Relaxed surfaces of SmCrTeO6 (P-31c)

Miller indices refer to the conventional cell with roughly a = 5.2 Å, c = 10.1 Å. A slab's termination, or an adsorbate's site, needn't be the most stable one. Unless it was free, the lattice is the bulk crystal's, which may come from another functional.

A (10-12) slab (8 Cr, 48 O, 8 Sm and 8 Te atoms), relaxed in r2SCAN+U:
72
Lattice="5.1443 0 0 0 13.3991 0 0 0 27.7937" pbc="T T F"
O 4.115 0.022 7.739
O 1.581 6.798 7.785
O 0.72 4.063 8.02
O 3.266 10.784 7.98
Cr 0.086 5.731 8.438
O 1.671 0.727 8.508
Te 2.689 12.469 8.501
O 4.182 7.547 8.6
Sm 2.396 3.061 8.846
Sm 5.054 9.621 8.999
O 0.969 11.776 9.014
O 3.447 5.132 9.133
Cr 0.035 0.118 9.394
Te 2.57 6.849 9.374
O 4.486 1.914 9.841
O 1.896 8.645 9.82
O 0.976 5.983 10.13
O 3.52 12.6 10.182
O 1.654 2.973 11.009
O 4.267 9.719 11.091
O 0.774 0.328 11.24
O 3.282 7.011 11.188
Te 0.042 2.085 11.605
Cr 2.583 8.8 11.659
O 4.298 3.768 11.933
O 1.614 10.524 12.011
Sm 5.113 5.963 12.221
Sm 2.553 12.688 12.363
O 3.618 1.376 12.484
O 0.93 8.112 12.515
Cr 2.621 3.08 12.741
Te 0.024 9.785 12.815
O 1.887 4.883 13.176
O 4.451 11.538 13.18
O 0.977 2.124 13.303
O 3.572 8.88 13.394
O 4.145 5.932 14.399
O 1.596 12.689 14.491
O 3.265 3.275 14.614
O 0.685 9.929 14.617
Te 2.548 5.028 14.979
Cr 5.095 11.733 15.052
O 4.098 0.038 15.309
O 1.642 6.701 15.278
Sm 0.019 2.125 15.431
Sm 2.603 8.85 15.573
O 0.958 4.288 15.783
O 3.418 11.045 15.861
Cr 5.133 6.013 16.135
Te 2.53 12.728 16.189
O 1.798 1.085 16.554
O 4.434 7.801 16.606
O 3.45 5.093 16.703
O 0.919 11.84 16.785
O 4.196 2.213 17.612
O 1.596 8.83 17.664
O 0.676 6.168 17.974
O 3.231 12.899 17.953
Cr 2.537 1.296 18.4
Te 0.002 7.964 18.42
O 4.269 9.68 18.661
O 1.603 3.037 18.78
Sm 2.663 5.192 18.795
Sm 0.176 11.752 18.948
O 3.535 7.266 19.194
O 0.901 0.686 19.286
Te 5.027 2.344 19.293
Cr 2.486 9.082 19.356
O 4.45 4.029 19.813
O 1.852 10.75 19.774
O 0.991 8.015 20.008
O 3.602 1.392 20.054

A (10-14) slab (12 Cr, 72 O, 12 Sm and 12 Te atoms), relaxed in r2SCAN+U:
108
Lattice="5.1443 0 0 0 20.4379 0 0 0 28.2784" pbc="T T F"
O 1.891 4.846 7.661
Te 2.48 2.632 7.8
O 2.04 14.462 7.779
O 3.041 11.265 7.929
O 3.08 0.841 8.176
Cr 2.262 12.739 8.433
O 4.111 6.285 8.489
O 4.163 16.245 8.516
O 0.851 2.342 8.633
O 1.559 7.236 9.032
Sm 2.601 9.364 8.971
O 1.649 17.186 9.001
Sm 2.652 19.313 8.968
Cr 2.516 5.428 9.096
O 0.841 12.223 9.159
O 3.281 3.541 9.332
Te 2.611 15.507 9.295
O 3.228 13.667 9.772
O 4.493 8.617 9.893
O 4.56 18.736 9.915
Te 5.119 6.737 10.023
Cr 0.012 16.816 10.072
O 0.976 5.081 10.265
O 1.007 15.151 10.361
Sm 5.131 2.88 10.631
O 1.592 20.093 10.736
O 3.575 6.068 10.931
O 1.65 9.986 10.86
Sm 5.125 13.157 11.025
O 3.487 16.156 10.954
O 4.238 0.665 11.246
O 4.118 11.007 11.412
Te 0.006 19.445 11.643
O 0.683 7.449 11.691
Cr 5.124 9.301 11.657
O 0.717 17.672 11.814
O 1.89 2.165 12.014
Cr 2.579 0.327 12.304
O 1.848 12.358 12.266
Te 2.556 10.586 12.469
O 3.457 8.891 12.646
O 3.521 19.009 12.552
O 4.198 3.553 12.741
Sm 2.559 6.727 12.897
Sm 2.586 16.841 12.997
O 4.187 13.841 13.083
O 0.895 20.127 13.194
O 1.689 4.605 13.329
O 0.946 9.927 13.287
Te 2.605 2.939 13.623
O 1.55 14.844 13.61
O 3.287 1.153 13.931
Cr 2.544 13.156 13.938
O 3.253 11.293 14.11
O 4.464 6.098 14.168
Cr 0.028 4.235 14.341
O 4.43 16.239 14.348
O 1.023 2.548 14.669
Te 5.112 14.453 14.655
O 0.883 12.787 14.95
O 1.626 7.464 14.991
O 1.678 17.703 15.085
O 3.53 3.551 15.196
Sm 5.13 0.551 15.281
Sm 0.013 10.665 15.381
O 3.518 13.838 15.538
O 4.259 8.5 15.632
O 4.196 18.821 15.726
Te 0.016 6.805 15.81
O 0.724 5.033 16.012
Cr 5.138 17.064 15.975
O 0.682 15.227 16.264
O 1.855 20.157 16.464
Cr 2.593 8.091 16.621
O 1.889 9.942 16.587
Te 2.566 18.384 16.635
O 3.598 6.384 16.867
O 3.479 16.727 17.032
O 4.23 1.235 17.324
Sm 2.591 4.235 17.254
O 4.142 11.324 17.347
O 0.922 7.405 17.418
O 0.981 17.737 17.543
Sm 2.585 14.512 17.647
O 1.565 2.24 17.917
O 1.596 12.31 18.013
Cr 2.56 0.576 18.206
Te 2.598 10.655 18.256
O 3.223 8.775 18.386
O 3.156 19.094 18.363
O 4.488 3.725 18.506
O 4.436 13.851 18.946
Te 5.106 1.885 18.983
O 1.731 5.169 19.119
O 1.013 10.155 19.246
Cr 0.056 11.964 19.182
O 0.923 0.206 19.278
Sm 5.115 8.028 19.308
Sm 5.064 18.517 19.31
O 1.721 15.05 19.645
O 3.554 1.147 19.762
Cr 0.31 4.653 19.846
O 3.606 11.107 19.79
O 4.636 16.551 20.102
O 4.675 6.127 20.349
O 0.532 2.93 20.499
Te 0.092 14.759 20.478
O 0.681 12.546 20.618

A (10-10) slab (8 Cr, 48 O, 8 Sm and 8 Te atoms), relaxed in r2SCAN+U:
72
Lattice="5.1443 0 0 0 10.0072 0 0 0 34.7654" pbc="T T F"
O 3.543 1.49 7.919
O 1.601 3.513 7.919
Cr 0 2.502 7.989
O 0.963 1.359 9.104
O 4.181 3.644 9.104
Te 2.572 2.502 9.2
O 3.285 1.455 10.668
O 1.859 3.548 10.668
O 3.322 6.368 10.771
O 1.822 8.643 10.771
Sm 0.086 0.017 10.889
Sm 5.058 4.986 10.889
Te 2.572 7.505 12.06
Cr 2.572 2.502 12.186
O 0.971 6.429 12.286
O 4.173 8.582 12.286
O 0.92 1.435 12.393
O 4.225 3.569 12.393
O 3.564 1.422 13.543
O 1.58 3.582 13.543
O 3.465 6.458 13.487
O 1.679 8.553 13.487
Te 0 2.502 13.726
Cr 0 7.505 13.652
O 0.701 1.425 15.138
O 4.443 3.579 15.138
Sm 2.575 5.054 15.127
Sm 2.569 9.957 15.127
O 0.674 6.425 15.19
O 4.47 8.586 15.19
Te 0 7.505 16.642
Cr 0 2.502 16.662
O 3.475 1.426 16.804
O 1.669 3.578 16.804
O 3.54 6.438 16.753
O 1.604 8.573 16.753
O 0.968 1.434 18.013
O 4.176 3.569 18.013
O 0.903 6.429 17.962
O 4.241 8.582 17.962
Te 2.572 2.502 18.124
Cr 2.572 7.505 18.103
Sm 0.003 0.05 19.638
O 3.246 1.421 19.575
O 1.898 3.583 19.575
Sm 5.141 4.953 19.638
O 3.274 6.428 19.627
O 1.871 8.583 19.627
Te 2.572 7.505 21.039
Cr 2.572 2.502 21.113
O 0.992 6.425 21.223
O 4.153 8.586 21.223
O 0.893 1.454 21.278
O 4.252 3.549 21.278
O 3.492 6.438 22.373
O 1.652 8.573 22.373
O 3.543 1.425 22.479
O 1.601 3.578 22.479
Cr 0 7.505 22.579
Te 0 2.502 22.705
Sm 2.658 5.021 23.876
Sm 2.486 9.99 23.876
O 0.75 1.364 23.995
O 4.394 3.639 23.995
O 0.713 6.459 24.098
O 4.431 8.552 24.098
Te 0 7.505 25.566
O 3.535 6.363 25.661
O 1.609 8.648 25.661
O 0.971 6.494 26.846
Cr 2.572 7.505 26.776
O 4.174 8.517 26.846

A (3-1-22) slab (16 Cr, 96 O, 16 Sm and 16 Te atoms, net moment 4 μB), relaxed in r2SCAN+U with the first 56 atoms held:
144
Lattice="11.252 0 0 4.7038 12.7718 0 0 0 28.6169" pbc="T T F"
Sm 2.352 3.278 11.915
Sm 10.33 9.664 11.915
O 3.176 1.066 12.007
O 11.186 7.468 12.078
Cr 10.203 1.422 12.181
Te 6.929 7.808 12.181
O 5.978 1.606 12.532
O 13.924 7.919 12.518
O 12.46 10.423 12.598
O 4.482 3.981 12.655
O 7.024 4.158 12.828
O 15.002 10.6 12.77
O 8.802 0.203 12.893
O 5.56 6.661 12.907
Cr 4.577 0.386 13.245
Te 12.555 6.772 13.245
O 8.298 7.112 13.347
O 0.352 0.743 13.418
Sm 9.154 4.917 13.511
Sm 5.88 11.303 13.511
O 6.704 9.091 13.603
O 10.01 2.721 13.674
Te 5.753 3.061 13.776
Cr 13.731 9.447 13.776
O 1.496 3.172 14.114
O 9.506 9.63 14.128
O 11.284 5.676 14.194
O 8.01 12.006 14.251
O 2.574 5.853 14.366
O 10.552 12.183 14.423
O 4.384 1.914 14.503
O 12.33 8.228 14.489
Te 11.379 2.025 14.84
Cr 8.105 8.411 14.84
O 7.122 2.365 14.943
O 3.88 8.767 15.014
Sm 7.978 0.17 15.106
Sm 4.704 6.556 15.106
O 5.528 4.344 15.199
O 13.538 10.746 15.27
Cr 12.555 4.7 15.372
Te 9.281 11.086 15.372
O 8.33 4.883 15.724
O 5.024 11.197 15.71
O 10.108 0.929 15.789
O 6.834 7.259 15.847
O 1.398 1.106 15.962
O 9.376 7.436 16.019
O 11.154 3.481 16.085
O 7.912 9.939 16.099
Cr 6.929 3.664 16.436
Te 14.907 10.05 16.436
O 10.65 10.39 16.538
O 2.704 4.02 16.61
Sm 3.528 1.809 16.702
Sm 11.506 8.195 16.702
O 3.935 2.311 7.294
O 6.272 5.762 8.141
O 13.903 11.879 8.052
O 13.59 9.064 8.258
Te 11.702 8.119 8.429
O 10.783 1.919 8.741
O 7.503 8.468 8.724
Cr 3.495 1.875 8.77
O 8.876 3.902 8.784
Te 4.854 4.737 8.803
Cr 13.13 10.676 8.906
Sm 4.737 12.551 8.943
O 5.783 10.484 8.998
Sm 8.281 5.989 9.138
O 10.247 7.157 9.336
O 2.235 0.575 9.374
O 11.609 4.581 9.362
O 11.433 9.692 9.49
O 8.409 10.91 9.507
O 12.764 7.096 9.633
O 4.73 0.788 9.704
Cr 7.055 9.614 9.732
O 3.304 3.307 9.803
Te 10.296 3.322 9.867
O 6.019 3.807 10.071
O 4.464 5.906 10.299
O 14.196 10.25 10.347
Sm 3.519 8.019 10.365
O 12.463 12.132 10.388
Sm 6.855 1.609 10.479
Cr 11.358 6.037 10.584
Te 8.101 12.415 10.639
O 8.972 2.266 10.922
O 5.737 8.674 10.926
O 7.182 6.293 11.039
O 15.149 12.64 11.005
O 9.83 4.915 11.159
O 11.462 2.589 11.278
O 8.212 8.886 11.26
O 6.714 11.402 11.393
Cr 5.745 5.115 11.643
Te 13.732 11.539 11.691
O 9.522 11.84 11.816
O 12.778 5.465 11.864
O 12.313 6.018 16.801
O 9.058 12.393 16.753
Te 8.103 6.319 16.925
Cr 4.838 12.744 16.973
O 3.87 6.456 17.224
O 5.67 2.498 17.339
O 13.623 8.973 17.357
O 7.301 0.172 17.458
O 6.687 5.218 17.612
O 14.654 11.566 17.578
O 8.16 2.82 17.694
O 4.846 9.184 17.69
Te 2.482 5.443 17.978
Cr 10.477 11.822 18.033
Sm 10.276 3.477 18.138
O 9.372 5.727 18.229
O 7.64 7.608 18.27
Sm 7.065 9.84 18.252
O 6.119 11.952 18.318
O 11.113 1.28 18.545
Te 6.836 1.765 18.75
O 2.576 1.78 18.814
O 12.402 4.299 18.913
Cr 3.528 8.244 18.885
O 9.072 10.762 18.984
O 13.426 6.948 19.11
O 10.402 8.167 19.127
O 3.645 4.512 19.243
O 5.523 0.505 19.255
O 11.589 10.702 19.281
Sm 13.555 11.869 19.479
O 4.801 7.375 19.619
Sm 5.846 5.308 19.674
Cr 8.706 7.183 19.711
Te 1.026 0.349 19.814
O 8.256 1.184 19.833
Cr 2.385 3.211 19.847
O 6.349 3.168 19.876
O 14.333 9.391 19.893
Te 10.134 9.74 20.188
O 8.246 8.794 20.359
O 15.563 12.096 20.476
O 7.933 5.98 20.565
O 1.945 2.775 21.323

A (3-1-24) slab (16 Cr, 96 O, 16 Sm and 16 Te atoms, net moment 4 μB), relaxed in r2SCAN+U:
144
Lattice="13.3991 0 0 -5.9251 12.2531 0 0 0 28.9478" pbc="T T F"
O 7.027 1.81 7.7
Cr 7.18 0.351 8.78
Te 5.958 2.963 8.938
O 4.005 10.025 9.233
O 11.884 1.846 9.329
O 0.172 4.053 9.26
O 2.429 7.712 9.295
O 8.924 0.502 9.418
O -0.667 6.685 9.401
O 1.36 10.832 9.642
O 7.575 3.567 9.738
O -1.748 9.611 9.846
O 5.989 1.265 9.929
Sm 9.883 2.84 9.869
Sm 0.241 8.647 9.85
Cr 3.763 8.389 10.035
O 10.871 4.76 10.06
Te -0.002 2.445 10.226
Cr -0.885 5.306 10.367
O -2.8 12.159 10.413
Te 3.086 11.135 10.506
O 1.909 2.605 10.619
O 5.113 3.849 10.574
O 6.939 6.189 10.625
O -4.449 9.762 10.588
O 5.72 8.744 10.771
O 0.341 0.653 10.891
Sm 2.982 4.689 11.067
O 4.161 6.771 11.087
Te -2.779 10.418 11.17
Sm 7.037 10.691 11.236
O 4.715 11.667 11.348
Cr 6.833 4.419 11.423
O 0.848 5.649 11.403
O 2.934 9.392 11.416
Cr 2.147 0.927 11.699
O -0.763 3.269 11.694
Te 5.909 7.181 11.851
O 9.706 2.111 11.973
O 0.17 8.275 12.046
O 2.236 11.981 12.018
O -1.552 6.136 12.122
O 8.684 4.654 12.16
O -1.08 10.881 12.155
Sm 5.932 0.647 12.306
Sm 9.644 6.833 12.316
O -2.643 8.914 12.464
O 3.824 1.641 12.587
O 7.045 2.749 12.579
O -3.83 11.432 12.606
O 7.538 7.882 12.654
O 5.91 5.493 12.845
Cr 9.835 0.377 12.9
Te 0.119 6.564 12.928
O 2.992 4.237 13.243
Te 8.781 3.124 13.335
Cr -0.911 9.337 13.321
O 1.39 1.89 13.378
O 5.107 8.074 13.394
O 6.805 10.528 13.469
O 1.914 6.913 13.581
O 11.613 0.79 13.68
Sm 2.976 9.003 13.823
Sm -0.702 2.878 14.03
O 10.484 3.719 14.046
O 0.255 5.006 14.027
Te 3.047 2.496 14.113
O 0.835 9.984 14.099
O 4.12 11.062 14.09
O 8.86 1.44 14.281
O -0.733 7.57 14.35
Cr 6.788 8.709 14.253
O 9.62 6.447 14.598
O 5.952 0.324 14.667
Cr 2.099 5.308 14.695
O 8.053 4.033 14.848
Te 5.841 11.52 14.835
O 4.768 2.954 14.858
O 8.633 9.01 14.921
O -1.596 10.298 14.902
Sm -3.81 11.139 14.918
Sm 5.912 5.013 15.125
O 3.2 0.974 15.268
O 6.974 7.103 15.366
O 2.082 3.488 15.478
Cr 9.799 4.68 15.627
O 3.781 5.943 15.554
Te 0.106 10.893 15.613
O 7.498 12.126 15.57
O 5.895 9.78 15.705
Cr 4.978 1.386 16.047
Te 8.769 7.453 16.02
O 2.978 8.524 16.102
O -0.682 2.584 16.342
O 1.35 6.135 16.294
O 10.989 0.123 16.361
O 1.843 11.267 16.369
O -1.868 5.102 16.483
Sm 8.881 1.117 16.642
Sm -0.756 7.184 16.632
O 9.968 3.136 16.793
O -2.959 7.881 16.826
O 0.203 9.363 16.788
O 6.652 2.036 16.93
O 8.718 5.741 16.901
O -0.818 11.905 16.975
Te 2.978 6.836 17.097
Cr 12.665 0.836 17.248
O -3.748 10.747 17.254
O 5.954 4.625 17.531
O 8.04 8.368 17.545
Cr 2.055 9.597 17.525
O 4.173 2.35 17.6
Sm 1.851 3.326 17.712
Te -1.732 3.598 17.777
O 4.726 7.246 17.861
Sm 5.906 9.327 17.88
O 1.073 1.11 18.057
O 3.168 5.272 18.176
O 1.948 7.827 18.323
O 6.978 11.412 18.329
Te 5.802 2.882 18.442
O -0.062 4.255 18.359
O 3.775 10.168 18.374
O 11.687 1.858 18.535
Cr -3.626 8.71 18.581
Te -4.509 11.572 18.721
Cr 5.125 5.628 18.913
O -1.983 9.257 18.888
O 8.824 0.498 19.018
O 10.635 4.406 19.102
Sm 8.647 5.369 19.097
Sm -0.996 11.177 19.078
O 1.313 10.45 19.209
O 7.528 3.184 19.306
O 5.889 1.261 19.53
O 9.554 7.332 19.547
O -2.996 12.171 19.619
O 4.883 3.992 19.715
O 6.458 6.305 19.653
O -4.684 9.963 19.687
Te 2.93 11.054 20.01
Cr 7.633 1.412 20.168
O 1.861 12.206 21.248

A (2-1-14) slab (20 Cr, 120 O, 20 Sm and 20 Te atoms), relaxed in r2SCAN+U:
180
Lattice="8.9102 0 0 0 14.3527 0 0 0 34.1035" pbc="T T F"
O 8.879 3.131 7.795
O 0.031 10.308 7.794
O 7.279 5.244 8.659
O 1.632 12.421 8.658
O 1.631 5.283 8.759
O 7.279 12.46 8.758
Cr 1.454 3.489 9.067
Te 7.542 3.452 9.066
Sm 0.131 6.804 9.081
Te 1.368 10.629 9.066
Cr 7.456 10.665 9.066
Sm 8.779 13.98 9.081
O 7.264 1.532 9.24
O 1.646 8.708 9.24
O 1.622 1.424 9.342
O 7.288 8.601 9.342
O 4.44 1.061 9.526
O 4.471 8.238 9.526
O 5.986 3.466 10.206
O 2.924 10.642 10.206
O 2.958 3.384 10.338
O 5.953 10.561 10.338
O 8.905 3.62 10.371
O 0.005 10.797 10.371
Te 2.989 1.456 10.666
Cr 5.905 1.524 10.691
Te 5.922 8.632 10.666
Cr 3.005 8.7 10.691
Sm 4.382 5.156 10.808
Sm 4.528 12.333 10.808
O 6.082 6.74 11.134
O 2.827 13.916 11.134
O 2.779 6.784 11.174
O 6.132 13.96 11.175
O 0.04 6.638 11.337
O 8.87 13.814 11.337
O 4.42 1.759 11.98
O 4.49 8.936 11.981
O 1.708 1.616 12.141
O 7.203 8.792 12.141
O 7.309 1.626 12.187
O 1.601 8.803 12.187
Te 1.485 6.924 12.587
Cr 7.413 6.864 12.562
Cr 1.497 14.041 12.562
Te 7.425 14.1 12.587
Sm 0.083 3.21 12.671
Sm 8.827 10.387 12.671
O 1.601 5.019 12.92
O 7.309 12.196 12.921
O 7.29 4.903 12.973
O 1.62 12.08 12.973
O 4.488 4.77 13.075
O 4.422 11.947 13.075
O 8.876 0.009 13.828
O 0.034 7.185 13.828
O 6.06 6.901 14.015
O 2.821 7.001 13.973
O 2.85 14.077 14.015
O 6.089 14.178 13.973
Sm 4.408 1.473 14.284
Te 5.95 5.008 14.348
Sm 4.502 8.649 14.284
Te 2.961 12.184 14.348
Cr 2.961 5.05 14.357
Cr 5.949 12.226 14.357
O 2.755 3.107 14.733
O 6.062 3.121 14.713
O 2.848 10.297 14.713
O 6.155 10.284 14.733
O 0.028 2.945 14.954
O 8.882 10.122 14.954
O 4.495 5.254 15.592
O 4.415 12.43 15.592
O 1.608 5.106 15.816
O 7.245 5.126 15.776
O 1.665 12.302 15.776
O 7.302 12.282 15.816
Te 1.481 3.217 16.186
Cr 7.423 3.191 16.182
Sm 8.879 6.776 16.168
Cr 1.488 10.368 16.182
Te 7.429 10.393 16.186
Sm 0.031 13.952 16.168
O 1.604 1.315 16.494
O 7.306 8.492 16.494
O 7.289 1.242 16.56
O 1.621 8.418 16.56
O 4.495 1.074 16.662
O 4.415 8.25 16.662
O 0.04 3.463 17.442
O 8.87 10.639 17.442
O 2.834 3.295 17.544
O 6.076 10.472 17.544
O 6.059 3.221 17.61
O 2.851 10.398 17.61
Cr 2.968 1.345 17.922
Te 5.936 1.32 17.917
Sm 4.486 4.937 17.936
Te 2.974 8.497 17.917
Cr 5.943 8.522 17.922
Sm 4.424 12.114 17.936
O 2.847 6.607 18.287
O 6.12 6.587 18.327
O 2.79 13.764 18.327
O 6.063 13.784 18.287
O 8.87 6.459 18.512
O 0.04 13.636 18.512
O 4.483 1.591 19.149
O 4.427 8.768 19.149
O 1.607 1.416 19.391
O 7.21 1.429 19.371
O 1.7 8.606 19.371
O 7.303 8.592 19.391
Cr 1.494 6.663 19.747
Cr 7.416 13.84 19.747
Sm 8.863 3.064 19.82
Te 7.416 6.705 19.755
Sm 0.047 10.24 19.82
Te 1.494 13.881 19.755
O 1.634 4.712 20.13
O 7.305 4.812 20.088
O 7.276 11.888 20.13
O 1.605 11.988 20.088
O 4.421 4.528 20.275
O 4.489 11.704 20.275
O 8.877 6.943 21.029
O 0.033 14.119 21.028
O 6.076 6.81 21.131
O 2.835 13.986 21.13
O 2.854 6.694 21.183
O 6.056 13.87 21.183
Sm 4.538 1.326 21.433
Sm 4.372 8.503 21.433
Te 2.97 4.789 21.517
Cr 5.952 4.849 21.542
Cr 2.958 12.025 21.542
Te 5.94 11.965 21.517
O 2.854 2.91 21.916
O 6.056 10.087 21.916
O 6.163 2.921 21.962
O 2.747 10.098 21.962
O 8.875 2.777 22.123
O 0.035 9.954 22.123
O 4.415 5.075 22.767
O 4.495 12.251 22.766
O 1.676 4.929 22.929
O 7.234 12.106 22.929
O 7.283 4.973 22.97
O 1.628 12.15 22.969
Sm 0.073 6.557 23.295
Sm 8.837 13.733 23.296
Cr 1.45 3.013 23.413
Te 7.444 3.081 23.437
Cr 7.46 10.19 23.413
Te 1.467 10.257 23.437
O 4.45 0.916 23.732
O 4.46 8.093 23.732
O 7.413 1.152 23.765
O 1.497 8.329 23.766
O 1.531 1.071 23.897
O 7.379 8.247 23.897
O 8.895 3.475 24.577
O 0.015 10.652 24.577
O 6.077 3.112 24.762
O 2.833 10.289 24.762
O 2.809 3.005 24.864
O 6.101 10.181 24.864
Cr 5.909 1.048 25.037
Te 3.087 1.085 25.038
Sm 4.324 4.91 25.023
Cr 3.001 8.224 25.037
Te 5.824 8.261 25.037
Sm 4.586 12.086 25.023
O 2.824 6.43 25.345
O 6.086 13.606 25.345
O 6.086 6.469 25.445
O 2.824 13.645 25.445
O 4.424 1.405 26.309
O 4.487 8.582 26.309

A (10-13) slab (16 Cr, 96 O, 16 Sm and 16 Te atoms, net moment 1 μB), relaxed in r2SCAN+U with the first 56 atoms held:
144
Lattice="10.2886 0 0 -2.5721 16.6965 0 0 0 25.9069" pbc="T T F"
Sm 0 5.998 10.939
Sm 5.144 5.998 10.939
O -0.975 8.142 11.118
O 4.169 8.142 11.118
O 0.691 11.739 11.107
O 5.835 11.739 11.107
Cr 0 9.875 11.161
Cr 5.144 9.875 11.161
O 3.478 2.896 11.477
O 8.622 2.896 11.477
O -0.975 15.697 11.711
O 4.169 15.697 11.711
O 1.881 6.886 12.058
O 7.025 6.886 12.058
Te 2.572 8.686 12.051
Te 7.716 8.686 12.051
O 3.478 10.387 12.119
O 8.622 10.387 12.119
Sm 2.572 12.563 12.274
Sm 7.716 12.563 12.274
O 1.666 14.739 12.429
O 6.811 14.739 12.429
O 0.691 1.544 12.49
O 5.835 1.544 12.49
Te 2.572 16.44 12.496
Te 7.716 16.44 12.496
O 0.975 9.429 12.837
O 6.119 9.429 12.837
O 4.238 5.534 13.07
O 9.383 5.534 13.07
O 3.547 0.288 13.43
O 8.692 0.288 13.43
O -0.691 13.387 13.441
O 4.453 13.387 13.441
Cr 0 15.251 13.386
Cr 5.144 15.251 13.386
Sm 2.572 2.432 13.609
Sm 7.716 2.432 13.609
O 1.597 4.576 13.788
O 6.741 4.576 13.788
Cr 2.572 6.309 13.832
Cr 7.716 6.309 13.832
O 3.263 8.173 13.777
O 8.407 8.173 13.777
O -1.666 16.026 14.148
O 3.478 16.026 14.148
O 1.597 12.131 14.382
O 6.741 12.131 14.382
O 4.453 3.32 14.728
O 9.598 3.32 14.728
Te 0 5.12 14.722
Te 5.144 5.12 14.722
O 0.906 6.821 14.789
O 6.05 6.821 14.789
Sm 0 8.997 14.944
Sm 5.144 8.997 14.944
O 3.142 7.404 7.817
O 8.287 7.404 7.816
O -0.943 12.562 7.76
O 4.203 12.562 7.76
O 2.074 4.18 8.068
O 7.216 4.18 8.069
Cr 2.31 5.973 8.43
Cr 7.455 5.973 8.431
O 1.678 11.628 8.416
O 6.823 11.628 8.417
Sm 2.711 9.448 8.485
Sm 7.855 9.448 8.485
O -1.782 15.145 8.511
O 3.363 15.145 8.512
Cr 2.769 13.508 8.583
Cr 7.914 13.508 8.583
O 4.161 2.556 9.048
O 9.304 2.556 9.048
O 0.85 6.607 8.958
O 5.996 6.61 8.96
O -0.585 10.356 9.343
O 4.56 10.356 9.343
Te 0.1 12.224 9.309
Te 5.244 12.223 9.309
O 0.976 13.947 9.347
O 6.121 13.947 9.348
O 1.657 1.628 9.668
O 6.801 1.628 9.668
Te 2.599 3.34 9.745
Te 7.743 3.34 9.745
Sm -0.132 16.137 9.666
Sm 5.013 16.137 9.666
O 3.2 5.263 9.936
O 8.343 5.262 9.936
O -1.523 12.927 10.177
O 3.621 12.927 10.177
O 1.671 9.11 10.404
O 6.816 9.11 10.405
Cr -0.018 2.136 10.659
Cr 5.125 2.136 10.659
O 0.978 3.856 10.692
O 6.122 3.856 10.694
O 4.46 0.222 10.762
O 9.605 0.221 10.761
O -0.97 11.206 15.115
O 4.175 11.199 15.1
O 0.669 14.723 15.138
O 5.847 14.715 15.138
Te 0.036 12.874 15.191
Te 5.189 12.867 15.188
O 8.68 5.847 15.506
O 3.537 5.876 15.488
O 1.655 1.975 15.671
O 6.881 2.06 15.821
O 3.592 13.434 16.111
O -1.564 13.452 16.117
Cr 2.63 11.671 16.227
Cr 7.775 11.674 16.245
Sm 2.641 15.498 16.187
Sm 7.779 15.547 16.173
O 1.841 9.793 16.253
O 6.989 9.783 16.262
O 9.379 0.975 16.54
O 0.649 4.616 16.468
O 5.674 4.655 16.518
O 4.191 0.953 16.611
Cr -0.051 2.694 16.558
Cr 5.154 2.71 16.588
O 1.047 12.586 16.771
O 6.177 12.564 16.775
O 4.252 8.635 17.01
O -0.87 8.663 17.011
Te 2.475 1.502 17.289
Sm 7.631 5.236 17.39
Sm 2.541 5.32 17.376
O 4.29 16.449 17.366
Te 7.643 1.472 17.526
O -0.678 16.453 17.462
O 3.501 3.14 17.58
O 8.773 3.261 17.574
O 3.302 11.268 17.713
O 8.438 11.286 17.729
O 2.012 7.304 17.887
O 7.214 7.276 17.887
Te 2.691 9.13 17.878
Te 7.846 9.104 17.879
O 1.055 2.357 18.182
O 6.154 2.52 18.215
